Relaxed crystal structures

CuSbS (Pnma), relaxed in r2SCAN+rVV10:
{"group": "Pnma", "cell": {"a": 11.881, "b": 3.975, "c": 5.621}, "sites": [["Cu", "4c", 0.1871, 0.25, 0.0378], ["Sb", "4c", 0.0146, 0.25, 0.3222], ["S", "4c", 0.319, 0.25, 0.3308]]}

CuSbSe (Pnma), relaxed in r2SCAN+rVV10:
{"group": "Pnma", "cell": {"a": 12.253, "b": 4.098, "c": 5.829}, "sites": [["Cu", "4c", 0.1806, 0.25, 0.0607], ["Sb", "4c", 0.018, 0.25, 0.3344], ["Se", "4c", 0.322, 0.25, 0.3442]]}

CdInSbTe (R3m), relaxed in r2SCAN+rVV10:
{"group": "R3m", "cell": {"a": 4.606, "c": 45.313}, "sites": [["Cd", "3a", 0, 0, 0], ["Cd", "3a", 0, 0, 0.7504], ["In", "3a", 0, 0, 0.4989], ["In", "3a", 0, 0, 0.2484], ["Sb", "3a", 0, 0, 0.812], ["Sb", "3a", 0, 0, 0.5619], ["Te", "3a", 0, 0, 0.0614], ["Te", "3a", 0, 0, 0.3114]]}
